Relaxed structures: Fm-3m NaI(100) on I4/mcm RbN3(001)

2 cells of NaI(100) on 1 of RbN3(001), with [010] along [010]; the film is strained by −2.0% and −2.0% in the plane and +1.1% along its normal. The learned potential PET-MAD placed the film on the substrate, for up to three pairs of terminations. DFT then relaxed up to 6 Å on each side of the interface, with the rest of the substrate held and the rest of the film rigid, and the same atoms of each slab alone.

The interface (12 I, 30 N, 12 Na and 10 Rb atoms), relaxed in r2SCAN+rVV10:
64
Lattice="6.255 0 0 0 6.255 0 0 0 50.4" pbc="T T F"
N 2.306 0.82 7.08
N 3.976 5.418 7.084
N 3.142 6.248 7.078
Rb 0.009 -0.001 8.612
Rb 3.133 3.125 8.608
N 3.957 0.828 10.444
N 2.3 5.416 10.447
N 3.128 6.25 10.441
N 0.837 2.294 10.502
N 0.006 3.126 10.514
N 5.429 3.956 10.516
Rb 0 0 12.362
Rb 3.127 3.127 12.362
N 3.127 0 14.202
N 2.291 0.836 14.202
N 5.419 2.291 14.202
N 0 3.127 14.202
N 0.836 3.964 14.202
N 3.964 5.419 14.202
Rb 0 0 16.041
Rb 3.127 3.127 16.041
N 3.127 0 17.88
N 3.964 0.836 17.88
N 0.836 2.291 17.88
N 0 3.127 17.88
N 5.419 3.964 17.88
N 2.291 5.419 17.88
Rb 6.253 0.001 19.743
Rb 3.128 3.128 19.742
N 3.132 0 21.612
N 2.299 0.833 21.609
N 5.408 2.279 21.601
N 6.239 3.112 21.581
N 0.817 3.946 21.568
N 3.964 5.423 21.615
Rb 3.071 3.157 23.465
Rb 0.035 6.204 23.469
N 3.255 0.125 24.837
N 2.427 5.548 24.837
N 4.082 0.955 24.879
Na 4.708 1.587 27.232
I 1.559 1.846 27.166
I 4.971 4.693 27.176
Na 1.827 4.957 27.236
Na 1.665 1.746 30.402
I 4.796 1.677 30.422
Na 4.866 4.801 30.405
I 1.735 4.869 30.422
I 1.701 1.711 33.639
Na 4.829 1.711 33.639
Na 1.701 4.839 33.639
I 4.829 4.839 33.639
Na 1.701 1.711 36.864
I 4.829 1.711 36.864
I 1.701 4.839 36.864
Na 4.829 4.839 36.864
I 1.707 1.714 40.043
I 4.834 4.841 40.043
Na 4.839 1.717 40.114
Na 1.712 4.844 40.114
Na 1.71 1.717 43.158
Na 4.838 4.845 43.158
I 4.838 1.716 43.354
I 1.71 4.844 43.354

The strained slab of Fm-3m NaI(100) alone (12 I and 12 Na atoms), relaxed in r2SCAN+rVV10:
24
Lattice="6.255 0 0 0 6.255 0 0 0 30.24" pbc="T T F"
I 1.705 1.716 7.016
I 4.832 4.843 7.036
Na 4.832 1.716 7.218
Na 1.703 4.844 7.212
Na 1.703 1.717 10.241
I 4.831 1.713 10.332
I 1.703 4.842 10.328
Na 4.83 4.841 10.261
I 1.699 1.713 13.51
Na 4.827 1.713 13.51
Na 1.699 4.84 13.51
I 4.827 4.84 13.51
Na 1.699 1.713 16.735
I 4.827 1.713 16.735
I 1.699 4.84 16.735
Na 4.827 4.84 16.735
I 1.705 1.716 19.914
I 4.832 4.843 19.914
Na 4.837 1.718 19.985
Na 1.71 4.846 19.985
Na 1.708 1.719 23.029
Na 4.836 4.847 23.029
I 4.836 1.718 23.224
I 1.708 4.845 23.224

The interface (12 I, 30 N, 12 Na and 10 Rb atoms), relaxed in r2SCAN+rVV10:
64
Lattice="6.255 0 0 0 6.255 0 0 0 51.2" pbc="T T F"
Rb 0.004 6.223 6.832
N 4.026 0.763 8.45
N 0.771 2.215 8.429
N 0.013 3.112 8.459
N 5.507 4.008 8.488
N 2.243 5.487 8.462
N 3.134 6.253 8.455
Rb 3.127 3.127 10.184
Rb 0.002 0.003 10.413
N 3.127 0 12.19
N 2.291 0.836 12.19
N 5.419 2.291 12.19
N 0 3.127 12.19
N 0.836 3.964 12.19
N 3.964 5.419 12.19
Rb 0 0 14.029
Rb 3.127 3.127 14.029
N 3.127 0 15.869
N 3.964 0.836 15.869
N 0.836 2.291 15.869
N 0 3.127 15.869
N 5.419 3.964 15.869
N 2.291 5.419 15.869
Rb 0 0 17.708
Rb 3.127 3.127 17.708
N 2.303 0.837 19.556
N 5.411 2.299 19.56
N 6.251 3.124 19.555
N 0.837 3.948 19.551
N 3.95 5.409 19.561
N 3.127 6.25 19.559
Rb 0.005 6.251 21.304
Rb 3.11 3.11 21.575
N 4.02 0.735 23.209
N 5.492 3.97 23.196
N 2.229 5.464 23.241
N 3.124 6.227 23.224
N 0.012 3.088 23.274
N 0.79 2.208 23.352
Rb 6.231 6.184 24.821
I 4.956 1.831 28.083
I 1.76 5.028 28.109
Na 1.842 1.917 28.195
Na 4.867 4.941 28.36
I 1.808 1.884 31.397
Na 4.938 1.861 31.362
Na 1.786 5.014 31.378
I 4.915 4.991 31.452
Na 1.797 1.875 34.636
I 4.924 1.875 34.636
I 1.797 5.002 34.636
Na 4.924 5.002 34.636
I 1.797 1.875 37.861
Na 4.924 1.875 37.861
Na 1.797 5.002 37.861
I 4.924 5.002 37.861
I 4.929 1.877 41.04
I 1.802 5.005 41.04
Na 1.807 1.88 41.111
Na 4.935 5.007 41.111
Na 4.933 1.881 44.155
Na 1.806 5.008 44.155
I 1.806 1.879 44.351
I 4.933 5.007 44.351
